Relaxed point defects in Ba3Sr6Mg6Cu6P8As4 (C2/m)

Each is one defect in a periodic cell, named by the atoms that it adds and removes. Nearby atoms may have rearranged, and its site needn't be the most stable one. Unless it was free, the lattice is the bulk crystal's, which may come from another functional.

Mg in place of one As atom (As11Ba9Cu18Mg19P24Sr18, charge +2, atomic moments summing to 0.2 μB), relaxed in r2SCAN:
99
Lattice="-11.0586 -6.3884 -0.0041 -11.0586 6.3884 -0.0041 -0.0059 0 -16.1993" pbc="T T T"
Mg -7.234 -0.22 -15.979
Mg -17.169 0.077 -15.342
Mg -13.607 2.059 -15.329
Mg -9.806 -4.375 -15.246
Mg -13.479 -2.124 -15.239
Mg -10.003 -0.068 -15.202
Mg -2.461 -0.044 -15.241
Mg -5.976 2.201 -15.184
Mg -9.783 4.234 -15.245
Mg -5.788 -2.67 -15.014
As -8.5 -2.198 -14.492
P -4.944 -0.119 -14.548
P -19.559 -0.029 -14.467
P -12.342 0.005 -14.452
As -8.53 2.005 -14.471
As -12.29 -4.275 -14.415
As -15.948 -2.061 -14.405
As -12.337 4.157 -14.421
Sr -18.406 -2.142 -12.368
Sr -11.071 -2.14 -12.352
Ba -14.752 0.068 -12.355
Sr -11.055 2.067 -12.363
Ba -11.015 6.354 -12.354
Sr -14.727 -4.267 -12.349
Ba -7.295 -0.088 -12.3
Sr -18.474 2.088 -12.254
Sr -3.642 -2.077 -12.231
Cu -12.29 -4.239 -10.253
Cu -15.974 -2.18 -10.258
P -13.481 -2.175 -10.27
P -9.854 -0.034 -10.253
Cu -8.596 2.125 -10.256
Cu -15.98 2.158 -10.251
P -9.797 -4.238 -10.233
Cu -8.616 -2.187 -10.203
Cu -19.602 -0.062 -10.217
P -17.233 -0.036 -10.24
Cu -12.231 -0.025 -10.244
Cu -4.846 0.008 -10.19
P -2.473 -0.004 -10.229
P -6.092 2.147 -10.244
P -13.452 2.152 -10.226
Cu -12.242 4.186 -10.222
P -9.772 4.174 -10.249
P -6.098 -2.187 -10.131
Sr -11.055 -2.162 -8.087
Ba -14.732 -0.022 -8.095
Ba -7.365 -0.017 -8.071
Sr -18.413 2.098 -8.078
Sr -11.034 2.09 -8.088
Sr -3.667 2.115 -8.084
Sr -14.728 4.224 -8.075
Sr -7.353 4.212 -8.087
Ba -11.042 6.357 -8.093
P -12.307 -4.251 -5.955
P -19.6 -0.044 -5.955
Cu -17.235 -0.046 -5.953
Cu -2.494 -0.033 -5.952
P -12.3 4.17 -5.96
Cu -9.794 4.179 -5.95
Cu -9.805 -4.259 -5.946
P -15.992 -2.218 -5.948
Cu -13.488 -2.207 -5.949
P -8.622 -2.21 -5.927
Cu -6.119 -2.204 -5.938
P -12.224 -0.041 -5.943
Cu -9.858 -0.047 -5.942
P -4.862 -0.032 -5.916
P -15.991 2.141 -5.93
Cu -13.479 2.126 -5.944
P -8.612 2.131 -5.92
Cu -6.106 2.121 -5.931
Ba -14.741 -0.056 -3.86
Ba -11.063 6.326 -3.866
Sr -11.042 -2.177 -3.821
Ba -7.366 -0.068 -3.818
Sr -18.415 2.059 -3.841
Sr -11.02 2.073 -3.838
Sr -3.646 2.066 -3.811
Sr -14.713 4.234 -3.84
Sr -7.352 4.216 -3.827
As -9.833 -4.368 -1.791
As -13.48 -2.19 -1.763
P -17.217 -0.067 -1.793
As -13.46 2.107 -1.824
As -9.806 4.208 -1.768
P -2.387 -0.049 -1.746
As -6.114 2.025 -1.66
As -6.124 -2.174 -1.613
P -9.754 -0.084 -1.618
Mg -15.938 1.98 -1.098
Mg -8.679 -2.321 -0.987
Mg -4.683 -0.081 -0.979
Mg -8.649 2.124 -0.966
Mg -12.293 -4.331 -0.936
Mg -15.961 -2.114 -0.947
Mg -19.589 -0.067 -0.946
Mg -12.242 -0.039 -0.945
Mg -12.278 4.239 -0.946

Mg in place of one Cu atom (As12Ba9Cu17Mg19P24Sr18, charge +1), loosely relaxed in r2SCAN:
99
Lattice="-11.0586 -6.3884 -0.0041 -11.0586 6.3884 -0.0041 -0.0059 0 -16.1993" pbc="T T T"
Mg -9.825 -4.293 -15.28
Mg -13.495 -2.101 -15.289
Mg -6.129 -2.093 -15.25
Mg -17.241 -0.001 -15.26
Mg -9.868 0.005 -15.284
Mg -2.491 0.011 -15.283
Mg -13.497 2.095 -15.254
Mg -6.132 2.09 -15.277
Mg -9.812 4.298 -15.275
P -19.643 0.001 -14.488
P -12.259 -0.005 -14.488
P -4.891 0.006 -14.484
As -12.306 -4.235 -14.444
As -15.992 -2.161 -14.449
As -8.627 -2.143 -14.446
As -15.99 2.152 -14.368
As -8.62 2.154 -14.445
As -12.297 4.243 -14.447
Sr -7.486 -4.279 -12.488
Sr -3.646 -2.014 -12.489
Ba -14.661 -0.087 -12.459
Sr -18.445 -2.12 -12.426
Sr -11.06 -2.121 -12.422
Ba -22.093 0.002 -12.405
Ba -7.351 0.008 -12.409
Sr -11.058 2.111 -12.425
Sr -3.687 2.103 -12.418
Cu -12.293 -4.232 -10.262
Cu -15.969 -2.191 -10.264
P -13.48 -2.186 -10.254
Cu -8.642 -2.152 -10.258
P -17.262 -0.061 -10.261
Cu -19.631 -0.009 -10.254
Cu -12.228 -0.029 -10.253
P -9.865 -0.009 -10.257
P -2.491 -0.004 -10.25
Mg -15.972 2.133 -10.271
P -13.425 2.15 -10.253
Cu -8.611 2.166 -10.261
P -6.107 2.166 -10.251
Cu -12.283 4.227 -10.261
P -9.795 -4.219 -10.247
P -6.142 -2.11 -10.248
Cu -4.862 0.02 -10.249
P -9.803 4.214 -10.25
Sr -14.744 -4.257 -8.097
Sr -11.061 -2.135 -8.094
Ba -7.382 0.016 -8.086
Sr -11.046 2.131 -8.09
Sr -7.381 4.243 -8.092
Ba -11.06 6.386 -8.098
Sr -7.463 -4.251 -8.025
Sr -3.646 -2.051 -8.023
Ba -14.7 -0.086 -8.037
P -12.32 -4.213 -5.952
Cu -17.261 -0.003 -5.97
P -16.01 2.173 -6.039
Cu -13.506 2.169 -5.954
Cu -9.841 -4.215 -5.929
P -16.016 -2.177 -5.948
Cu -13.503 -2.183 -5.922
P -8.644 -2.163 -5.946
Cu -6.137 -2.164 -5.945
P -19.631 -0.001 -5.945
P -12.248 0.004 -5.938
Cu -9.884 0.006 -5.948
P -4.883 0.011 -5.945
Cu -2.504 0.028 -5.941
P -8.639 2.179 -5.949
Cu -6.14 2.167 -5.936
P -12.32 4.221 -5.947
Cu -9.824 4.225 -5.939
Sr -18.428 -2.113 -3.795
Sr -11.052 -2.105 -3.789
Sr -3.681 -2.103 -3.793
Ba -14.783 0.011 -3.821
Ba -7.4 0.004 -3.809
Ba -0.03 0.003 -3.808
Sr -18.427 2.112 -3.798
Sr -11.052 2.113 -3.792
Sr -3.687 2.111 -3.786
As -9.811 -4.233 -1.782
As -6.123 -2.159 -1.764
As -13.504 -2.145 -1.79
As -13.509 2.155 -1.767
As -6.128 2.151 -1.78
As -9.813 4.241 -1.779
P -17.224 0.009 -1.726
P -9.857 0.002 -1.74
P -2.485 0.001 -1.738
Mg -12.305 -4.293 -0.966
Mg -15.993 -2.09 -0.96
Mg -8.618 -2.088 -0.956
Mg -19.622 0.003 -0.954
Mg -12.253 0.004 -0.954
Mg -8.619 2.094 -0.962
Mg -12.303 4.299 -0.957
Mg -4.88 -0.001 -0.95
Mg -15.99 2.092 -0.938

Cu in place of one P atom (As12Ba9Cu19Mg18P23Sr18, charge +2), relaxed in r2SCAN:
99
Lattice="-11.0586 -6.3884 -0.0041 -11.0586 6.3884 -0.0041 -0.0059 0 -16.1993" pbc="T T T"
Mg -9.811 -4.297 -15.28
Mg -13.506 -2.095 -15.285
Mg -6.133 -2.091 -15.285
Mg -17.246 -0.001 -15.276
Mg -9.876 0 -15.29
Mg -2.495 -0.001 -15.303
Mg -13.507 2.095 -15.286
Mg -6.132 2.089 -15.283
Mg -9.812 4.296 -15.279
As -12.303 -4.235 -14.457
P -19.633 -0.001 -14.464
P -12.272 0.001 -14.48
P -4.895 -0.002 -14.495
As -12.304 4.234 -14.456
As -15.999 -2.151 -14.429
As -8.624 -2.142 -14.444
As -8.624 2.142 -14.443
As -15.999 2.15 -14.43
Sr -7.41 -4.22 -12.472
Sr -11.064 -2.108 -12.456
Sr -3.685 -2.073 -12.496
Ba -22.112 -0.003 -12.455
Ba -14.682 -0.008 -12.451
Sr -11.064 2.106 -12.459
Sr -3.687 2.073 -12.5
Sr -7.409 4.219 -12.473
Ba -7.336 0 -12.407
Cu -12.345 -4.24 -10.262
P -9.793 -4.224 -10.253
Cu -15.787 -2.404 -10.263
P -13.449 -2.153 -10.255
Cu -8.65 -2.158 -10.262
P -6.128 -2.18 -10.256
Cu -19.818 -0.002 -10.254
Cu -17.27 0.029 -10.268
Cu -12.227 0.002 -10.254
P -9.861 -0.002 -10.261
Cu -4.839 0.001 -10.252
P -2.485 -0.003 -10.259
P -13.449 2.15 -10.256
Cu -8.651 2.159 -10.263
P -6.133 2.176 -10.257
Cu -15.797 2.384 -10.264
Cu -12.346 4.238 -10.261
P -9.795 4.219 -10.251
Sr -11.056 -2.124 -8.068
Ba -14.718 -0.002 -8.058
Ba -7.371 0.002 -8.091
Sr -11.052 2.125 -8.065
Sr -7.399 -4.192 -8.049
Sr -3.677 -2.098 -8.025
Ba -0.035 0.001 -8.044
Sr -3.675 2.097 -8.021
Sr -7.397 4.195 -8.049
P -16.02 -2.167 -5.985
P -8.643 -2.159 -5.958
P -19.627 0.004 -5.99
Cu -17.268 0.004 -6.003
P -12.261 0.005 -5.961
Cu -9.885 0.001 -5.951
P -16.019 2.174 -5.987
P -8.643 2.168 -5.959
P -12.323 -4.206 -5.945
Cu -9.83 -4.212 -5.942
Cu -13.513 -2.171 -5.94
Cu -6.134 -2.154 -5.936
P -4.889 0.004 -5.938
Cu -2.515 0 -5.924
Cu -13.513 2.176 -5.942
Cu -6.134 2.159 -5.937
P -12.323 4.214 -5.945
Cu -9.828 4.218 -5.941
Sr -18.424 -2.109 -3.796
Sr -11.059 -2.108 -3.784
Sr -3.686 -2.11 -3.78
Ba -14.793 0.003 -3.82
Ba -7.409 0.007 -3.807
Ba -0.024 0.003 -3.811
Sr -18.426 2.11 -3.796
Sr -11.055 2.109 -3.785
Sr -3.687 2.111 -3.78
As -9.812 -4.239 -1.781
As -6.133 -2.152 -1.781
As -13.509 -2.148 -1.782
As -13.509 2.149 -1.783
As -6.132 2.153 -1.779
As -9.812 4.24 -1.779
P -17.232 0 -1.737
P -9.862 0.001 -1.736
P -2.482 0.001 -1.747
Mg -12.304 -4.294 -0.97
Mg -15.999 -2.089 -0.961
Mg -8.622 -2.091 -0.963
Mg -19.622 0.001 -0.956
Mg -12.26 0.001 -0.961
Mg -4.88 0 -0.964
Mg -15.999 2.09 -0.962
Mg -8.621 2.092 -0.963
Mg -12.304 4.294 -0.97

Cu in place of one P atom (As12Ba9Cu19Mg18P23Sr18, charge -2), loosely relaxed in r2SCAN:
99
Lattice="-11.0586 -6.3884 -0.0041 -11.0586 6.3884 -0.0041 -0.0059 0 -16.1993" pbc="T T T"
Mg -9.813 -4.297 -15.27
Mg -13.513 -2.083 -15.261
Mg -6.131 -2.093 -15.265
Mg -17.245 0 -15.256
Mg -9.88 0 -15.265
Mg -2.501 0 -15.273
Mg -13.516 2.083 -15.261
Mg -6.13 2.096 -15.264
Mg -9.81 4.298 -15.27
As -12.309 -4.235 -14.458
As -15.989 -2.153 -14.459
P -19.646 0 -14.515
P -12.281 0.001 -14.481
P -4.894 0.001 -14.49
As -15.994 2.154 -14.456
As -12.308 4.235 -14.462
As -8.624 -2.148 -14.444
As -8.623 2.152 -14.446
Sr -18.418 -2.113 -12.373
Sr -11.088 -2.104 -12.417
Sr -3.695 -2.111 -12.398
Ba -22.081 -0.003 -12.425
Ba -7.34 0.006 -12.394
Sr -18.421 2.114 -12.379
Sr -11.087 2.109 -12.425
Sr -3.7 2.128 -12.393
Ba -14.819 -0.002 -12.291
Cu -12.294 -4.237 -10.262
Cu -15.994 -2.234 -10.26
P -13.421 -2.2 -10.272
Cu -8.623 -2.143 -10.263
P -6.093 -2.097 -10.257
Cu -19.794 0.005 -10.277
Cu -12.232 0.009 -10.258
P -9.871 0.003 -10.269
Cu -4.879 0.009 -10.255
P -2.474 0.001 -10.265
Cu -8.622 2.148 -10.264
P -6.094 2.096 -10.261
P -13.431 2.21 -10.275
Cu -15.984 2.259 -10.26
Cu -12.29 4.239 -10.26
P -9.789 4.213 -10.253
P -9.78 -4.213 -10.248
Cu -17.186 -0.012 -10.229
Ba -14.775 0.002 -8.192
Sr -14.748 -4.24 -8.121
Sr -7.354 -4.238 -8.128
Sr -11.075 -2.128 -8.092
Ba -22.117 0 -8.097
Ba -7.37 0.003 -8.099
Sr -11.069 2.13 -8.09
Sr -7.349 4.242 -8.133
Sr -14.744 4.257 -8.114
P -8.641 -2.178 -5.955
Cu -17.257 0.001 -6.044
Cu -9.888 -0.003 -5.962
Cu -2.506 0.005 -5.966
Cu -13.515 2.157 -5.952
P -8.641 2.174 -5.96
P -12.325 -4.218 -5.933
Cu -9.819 -4.241 -5.948
P -16.002 -2.182 -5.939
Cu -13.52 -2.164 -5.949
Cu -6.118 -2.163 -5.946
P -19.64 0.009 -5.907
P -12.261 -0.004 -5.941
P -4.875 0.002 -5.941
P -16.003 2.181 -5.937
Cu -6.115 2.161 -5.946
P -12.325 4.216 -5.935
Cu -9.824 4.232 -5.945
Sr -18.415 -2.094 -3.838
Sr -11.052 -2.118 -3.818
Sr -3.681 -2.115 -3.809
Ba -14.799 -0.001 -3.849
Ba -7.403 0.004 -3.835
Ba -0.036 -0.001 -3.812
Sr -18.414 2.092 -3.836
Sr -11.054 2.105 -3.818
Sr -3.683 2.109 -3.805
As -9.816 -4.235 -1.783
As -13.504 -2.149 -1.785
As -6.133 -2.149 -1.78
As -13.504 2.144 -1.785
As -6.133 2.149 -1.781
As -9.813 4.231 -1.787
P -17.227 -0.001 -1.737
P -9.86 -0.003 -1.739
P -2.487 -0.003 -1.735
Mg -12.307 -4.293 -0.959
Mg -15.994 -2.093 -0.957
Mg -8.621 -2.091 -0.957
Mg -19.623 -0.001 -0.959
Mg -4.884 -0.001 -0.95
Mg -15.996 2.092 -0.958
Mg -8.62 2.088 -0.957
Mg -12.306 4.288 -0.96
Mg -12.255 -0.003 -0.95

Cu in place of one P atom (As12Ba9Cu19Mg18P23Sr18, charge -1, atomic moments summing to 0.3 μB), loosely relaxed in r2SCAN:
99
Lattice="-11.0586 -6.3884 -0.0041 -11.0586 6.3884 -0.0041 -0.0059 0 -16.1993" pbc="T T T"
Mg -9.812 -4.297 -15.27
Mg -13.511 -2.084 -15.261
Mg -6.131 -2.094 -15.269
Mg -17.245 0 -15.26
Mg -9.877 -0.001 -15.269
Mg -2.502 0 -15.276
Mg -13.512 2.083 -15.261
Mg -6.13 2.095 -15.268
Mg -9.81 4.296 -15.27
As -15.991 -2.153 -14.455
P -19.643 -0.001 -14.5
P -12.276 0 -14.472
P -4.894 0 -14.488
As -15.992 2.154 -14.453
As -12.309 -4.236 -14.449
As -8.623 -2.15 -14.443
As -8.622 2.149 -14.443
As -12.308 4.236 -14.45
Sr -18.409 -2.118 -12.381
Sr -11.078 -2.104 -12.417
Sr -3.705 -2.111 -12.403
Ba -22.082 -0.001 -12.423
Ba -7.335 0.002 -12.388
Sr -18.416 2.118 -12.385
Sr -11.076 2.105 -12.422
Sr -3.706 2.12 -12.398
Ba -14.803 -0.007 -12.309
Cu -12.296 -4.241 -10.262
Cu -15.991 -2.241 -10.262
P -13.422 -2.198 -10.261
Cu -8.619 -2.146 -10.26
P -6.092 -2.101 -10.251
Cu -19.803 0.004 -10.262
Cu -12.224 0.004 -10.255
P -9.863 0.001 -10.26
Cu -4.873 0.004 -10.25
P -2.472 -0.004 -10.256
Cu -8.618 2.147 -10.261
P -6.093 2.093 -10.258
P -13.435 2.197 -10.263
Cu -15.98 2.257 -10.263
Cu -12.293 4.236 -10.262
P -9.773 4.215 -10.252
P -9.772 -4.217 -10.25
Cu -17.174 -0.014 -10.238
Ba -14.802 -0.002 -8.183
Sr -14.757 -4.236 -8.116
Sr -7.348 -4.241 -8.126
Sr -18.402 -2.144 -8.133
Sr -11.069 -2.127 -8.094
Ba -22.115 0 -8.084
Ba -7.364 0.003 -8.104
Sr -11.066 2.127 -8.09
Sr -14.755 4.249 -8.11
P -12.329 -4.21 -5.956
Cu -13.522 -2.156 -5.957
P -8.643 -2.172 -5.959
Cu -17.262 0.004 -6.022
P -12.266 0.002 -5.957
Cu -9.89 0.001 -5.961
Cu -2.515 0.008 -5.964
Cu -13.519 2.158 -5.958
P -8.642 2.176 -5.962
P -12.33 4.218 -5.956
Cu -9.817 -4.232 -5.946
P -16.007 -2.174 -5.944
Cu -6.126 -2.162 -5.945
P -19.638 0.005 -5.929
P -4.882 0.004 -5.945
P -16.006 2.182 -5.944
Cu -6.123 2.165 -5.947
Cu -9.823 4.228 -5.946
Sr -18.416 -2.096 -3.829
Sr -11.058 -2.114 -3.817
Sr -3.683 -2.117 -3.809
Ba -14.8 0.002 -3.846
Ba -7.408 0.004 -3.832
Ba -0.034 0.001 -3.823
Sr -18.416 2.095 -3.828
Sr -11.058 2.11 -3.816
Sr -3.685 2.118 -3.807
As -9.816 -4.236 -1.787
As -6.133 -2.15 -1.785
As -13.503 -2.147 -1.784
As -13.504 2.146 -1.785
As -6.133 2.15 -1.785
As -9.816 4.235 -1.787
P -17.229 0 -1.74
P -9.861 0 -1.743
P -2.485 0 -1.739
Mg -12.307 -4.292 -0.959
Mg -15.995 -2.091 -0.959
Mg -8.622 -2.09 -0.959
Mg -19.623 0 -0.957
Mg -4.883 0 -0.953
Mg -15.995 2.091 -0.959
Mg -8.622 2.09 -0.958
Mg -12.307 4.291 -0.958
Mg -12.255 -0.001 -0.948

Cu in place of one As atom (As11Ba9Cu19Mg18P24Sr18, charge -2), loosely relaxed in r2SCAN:
99
Lattice="-11.0586 -6.3884 -0.0041 -11.0586 6.3884 -0.0041 -0.0059 0 -16.1993" pbc="T T T"
Mg -9.801 -4.308 -15.268
Mg -13.504 -2.079 -15.268
Mg -9.867 -0.024 -15.28
Mg -2.479 0.022 -15.256
Mg -13.625 2.145 -15.303
Mg -6.129 2.078 -15.269
Mg -9.837 4.27 -15.274
Mg -5.953 -2.143 -15.161
Mg -17.212 -0.01 -15.186
As -15.981 -2.212 -14.467
As -8.561 -2.182 -14.46
P -19.683 -0.031 -14.516
P -12.287 0.046 -14.521
P -4.859 0.048 -14.482
As -12.32 4.237 -14.451
As -12.282 -4.215 -14.447
As -8.623 2.129 -14.444
Cu -16.076 2.082 -14.241
Ba -14.779 0.066 -12.492
Sr -18.407 -2.07 -12.445
Sr -11.082 -2.091 -12.412
Sr -3.702 -2.091 -12.39
Ba -22.091 -0.004 -12.411
Ba -7.308 -0.049 -12.412
Sr -18.439 2.094 -12.396
Sr -11.092 2.105 -12.431
Sr -3.703 2.137 -12.416
Cu -16.011 2.178 -10.39
Cu -12.313 -4.205 -10.261
P -13.504 -2.154 -10.263
Cu -8.619 -2.16 -10.258
Cu -16.004 -2.143 -10.275
Cu -19.622 -0.019 -10.257
Cu -12.275 0.009 -10.272
P -9.876 0 -10.283
P -2.504 0.005 -10.256
Cu -8.607 2.161 -10.305
P -6.12 2.174 -10.268
Cu -12.294 4.212 -10.265
P -9.802 4.204 -10.265
P -9.815 -4.215 -10.242
P -6.134 -2.145 -10.152
P -17.258 -0.024 -10.218
Cu -4.883 0.008 -10.239
P -13.48 2.166 -10.237
Sr -14.757 -4.246 -8.12
Sr -11.075 -2.128 -8.122
Ba -14.775 0.028 -8.135
Ba -7.391 0.017 -8.104
Ba -0.014 -0.002 -8.111
Sr -18.417 2.133 -8.128
Sr -11.066 2.123 -8.125
Sr -14.771 4.23 -8.132
Sr -7.383 4.25 -8.11
P -12.331 -4.212 -5.956
Cu -9.816 -4.225 -5.953
P -16.014 -2.173 -5.961
Cu -13.518 -2.159 -5.952
P -19.637 0.002 -5.961
Cu -17.268 -0.009 -5.962
P -12.26 -0.004 -5.962
Cu -9.889 -0.012 -5.965
Cu -2.523 -0.009 -5.958
P -16.018 2.175 -5.951
P -12.325 4.216 -5.959
Cu -9.834 4.219 -5.95
P -8.642 -2.171 -5.949
Cu -6.146 -2.164 -5.946
P -4.888 0.004 -5.944
Cu -13.506 2.164 -5.949
P -8.646 2.168 -5.944
Cu -6.14 2.16 -5.943
Sr -18.427 -2.122 -3.81
Sr -11.052 -2.118 -3.802
Sr -3.687 -2.124 -3.796
Ba -14.788 0.006 -3.826
Ba -7.39 -0.025 -3.806
Ba -0.03 0.001 -3.818
Sr -18.402 2.096 -3.791
Sr -11.054 2.098 -3.814
Sr -3.682 2.111 -3.799
As -9.799 -4.243 -1.785
As -13.501 -2.141 -1.785
P -17.245 -0.036 -1.791
As -6.129 2.132 -1.787
As -13.511 2.155 -1.83
As -9.825 4.218 -1.791
As -6.082 -2.196 -1.73
P -9.847 -0.023 -1.74
P -2.473 0.014 -1.736
Mg -12.29 -4.28 -0.957
Mg -16.007 -2.093 -0.953
Mg -12.257 0.03 -0.958
Mg -8.62 2.077 -0.958
Mg -12.319 4.291 -0.963
Mg -8.565 -2.11 -0.936
Mg -19.609 -0.026 -0.946
Mg -4.868 -0.012 -0.927
Mg -15.989 1.994 -0.869

Cu in place of one As atom (As11Ba9Cu19Mg18P24Sr18, charge -1, atomic moments summing to 0.3 μB), loosely relaxed in r2SCAN:
99
Lattice="-11.0586 -6.3884 -0.0041 -11.0586 6.3884 -0.0041 -0.0059 0 -16.1993" pbc="T T T"
Mg -9.802 -4.309 -15.267
Mg -13.507 -2.088 -15.269
Mg -17.198 -0.003 -15.252
Mg -9.866 -0.02 -15.279
Mg -2.488 0.011 -15.263
Mg -13.597 2.105 -15.324
Mg -6.133 2.083 -15.269
Mg -9.829 4.273 -15.274
Mg -6.009 -2.122 -15.188
As -15.99 -2.187 -14.454
P -19.646 -0.02 -14.505
P -12.285 0.025 -14.504
P -4.871 0.035 -14.474
As -12.288 -4.227 -14.442
As -8.578 -2.18 -14.444
As -8.624 2.131 -14.437
As -12.336 4.22 -14.449
Cu -16.053 2.125 -14.27
Ba -14.778 0.052 -12.456
Sr -18.429 -2.093 -12.432
Sr -11.075 -2.1 -12.406
Sr -3.708 -2.076 -12.372
Ba -22.092 -0.006 -12.403
Ba -7.319 -0.044 -12.396
Sr -18.449 2.102 -12.376
Sr -11.087 2.111 -12.424
Sr -3.699 2.131 -12.41
Cu -16.004 2.187 -10.376
Cu -12.31 -4.207 -10.265
P -13.5 -2.152 -10.267
Cu -16.005 -2.144 -10.268
Cu -19.622 -0.023 -10.252
Cu -12.26 0.019 -10.263
P -9.875 0.003 -10.271
Cu -8.611 2.163 -10.278
P -6.117 2.178 -10.256
Cu -12.29 4.219 -10.261
P -9.803 4.208 -10.259
P -9.812 -4.212 -10.246
Cu -8.622 -2.153 -10.249
P -6.133 -2.142 -10.15
P -17.255 -0.018 -10.229
Cu -4.881 0.016 -10.226
P -2.5 0.012 -10.246
P -13.477 2.174 -10.243
Sr -14.754 -4.245 -8.112
Sr -11.072 -2.128 -8.111
Ba -14.771 0.031 -8.131
Ba -7.391 0.014 -8.094
Ba -0.008 0.001 -8.103
Sr -18.416 2.133 -8.123
Sr -11.066 2.131 -8.111
Sr -14.769 4.234 -8.123
Sr -7.383 4.254 -8.104
P -12.331 -4.214 -5.966
Cu -9.817 -4.227 -5.952
P -16.015 -2.175 -5.974
Cu -13.518 -2.162 -5.957
P -8.643 -2.176 -5.955
P -19.637 -0.001 -5.965
Cu -17.268 -0.011 -5.966
P -12.261 -0.004 -5.97
Cu -9.891 -0.013 -5.958
Cu -2.522 -0.009 -5.963
P -16.016 2.173 -5.958
Cu -13.508 2.164 -5.951
P -12.327 4.216 -5.967
Cu -6.146 -2.17 -5.948
P -4.888 0.002 -5.95
P -8.645 2.17 -5.949
Cu -6.139 2.16 -5.946
Cu -9.834 4.219 -5.949
Sr -18.432 -2.126 -3.819
Sr -11.051 -2.12 -3.81
Sr -3.688 -2.125 -3.804
Ba -14.787 0.002 -3.84
Ba -7.392 -0.026 -3.817
Ba -0.03 -0.003 -3.826
Sr -18.407 2.095 -3.802
Sr -11.05 2.099 -3.82
Sr -3.684 2.104 -3.808
As -9.802 -4.244 -1.784
As -13.5 -2.151 -1.788
P -17.238 -0.033 -1.789
As -13.494 2.147 -1.833
As -6.131 2.133 -1.787
As -9.823 4.222 -1.786
As -6.095 -2.186 -1.732
P -9.846 -0.022 -1.74
P -2.477 0.006 -1.738
Mg -12.294 -4.29 -0.957
Mg -16 -2.102 -0.961
Mg -19.611 -0.02 -0.954
Mg -12.25 0.009 -0.962
Mg -8.621 2.077 -0.96
Mg -12.317 4.29 -0.966
Mg -8.581 -2.11 -0.936
Mg -4.871 -0.009 -0.932
Mg -15.976 2.012 -0.908

Cu in place of one Ba atom (As12Ba8Cu19Mg18P24Sr18, charge -1), relaxed in r2SCAN:
99
Lattice="-11.0586 -6.3884 -0.0041 -11.0586 6.3884 -0.0041 -0.0059 0 -16.1993" pbc="T T T"
Mg -9.784 -4.239 -15.276
Mg -2.518 -0.001 -15.252
Mg -9.783 4.238 -15.276
Mg -13.486 -2.118 -15.235
Mg -6.12 -2.093 -15.237
Mg -17.274 0 -15.245
Mg -9.879 0 -15.245
Mg -13.485 2.119 -15.236
Mg -6.121 2.092 -15.236
P -19.714 -0.001 -14.486
P -12.265 0 -14.455
P -4.891 -0.001 -14.462
As -12.257 -4.304 -14.402
As -15.995 -2.155 -14.411
As -8.608 -2.133 -14.427
As -8.608 2.131 -14.427
As -15.995 2.154 -14.411
As -12.255 4.302 -14.401
Cu -22.021 0.001 -14.148
Sr -11.048 -2.193 -12.361
Sr -18.53 -2.072 -12.379
Sr -3.631 -2.062 -12.363
Ba -14.727 -0.007 -12.37
Ba -7.344 0.001 -12.362
Sr -18.531 2.069 -12.378
Sr -3.634 2.062 -12.364
Sr -11.046 2.193 -12.361
Cu -12.264 -4.299 -10.29
Cu -15.996 -2.172 -10.28
P -13.477 -2.192 -10.267
P -6.114 -2.178 -10.251
Cu -19.706 -0.001 -10.276
P -17.262 -0.005 -10.28
Cu -12.228 -0.002 -10.263
Cu -15.994 2.167 -10.28
P -13.476 2.184 -10.269
P -6.114 2.17 -10.25
Cu -12.264 4.296 -10.286
P -9.805 -4.223 -10.196
Cu -8.616 -2.184 -10.247
P -9.863 -0.004 -10.248
Cu -4.857 -0.003 -10.229
P -2.502 -0.003 -10.189
Cu -8.615 2.181 -10.245
P -9.805 4.216 -10.194
Sr -14.735 -4.261 -8.124
Sr -11.068 -2.157 -8.125
Sr -18.454 -2.116 -8.128
Ba -14.753 -0.002 -8.13
Ba -7.378 0.002 -8.101
Ba -0.01 0 -8.141
Sr -18.453 2.117 -8.128
Sr -11.066 2.158 -8.125
Sr -14.734 4.262 -8.123
P -16.013 -2.163 -5.953
Cu -17.257 0.003 -5.961
Cu -9.895 0.002 -5.962
Cu -2.517 0.002 -5.953
P -16.013 2.171 -5.957
P -12.331 -4.21 -5.938
Cu -9.828 -4.223 -5.946
Cu -13.518 -2.162 -5.948
P -8.643 -2.168 -5.944
Cu -6.142 -2.169 -5.947
P -19.629 0.004 -5.937
P -12.267 0.003 -5.95
P -4.89 0.004 -5.937
Cu -13.517 2.165 -5.949
P -8.642 2.175 -5.945
Cu -6.141 2.175 -5.948
P -12.331 4.217 -5.938
Cu -9.828 4.227 -5.944
Sr -18.425 -2.114 -3.813
Sr -11.059 -2.11 -3.812
Sr -3.682 -2.107 -3.804
Ba -14.781 0.003 -3.818
Ba -7.403 0.007 -3.828
Ba -0.034 0.003 -3.835
Sr -18.426 2.112 -3.813
Sr -11.057 2.111 -3.812
Sr -3.684 2.108 -3.804
As -9.811 -4.223 -1.784
As -13.501 -2.155 -1.75
As -6.124 -2.151 -1.765
As -13.501 2.157 -1.751
As -6.124 2.152 -1.764
As -9.81 4.225 -1.784
P -17.234 0.001 -1.711
P -9.864 0 -1.729
P -2.486 0 -1.727
Mg -8.61 -2.074 -0.951
Mg -8.61 2.074 -0.952
Mg -12.295 -4.31 -0.937
Mg -15.993 -2.09 -0.924
Mg -19.646 0 -0.949
Mg -12.258 0.001 -0.92
Mg -4.882 0 -0.937
Mg -15.992 2.09 -0.925
Mg -12.293 4.31 -0.937
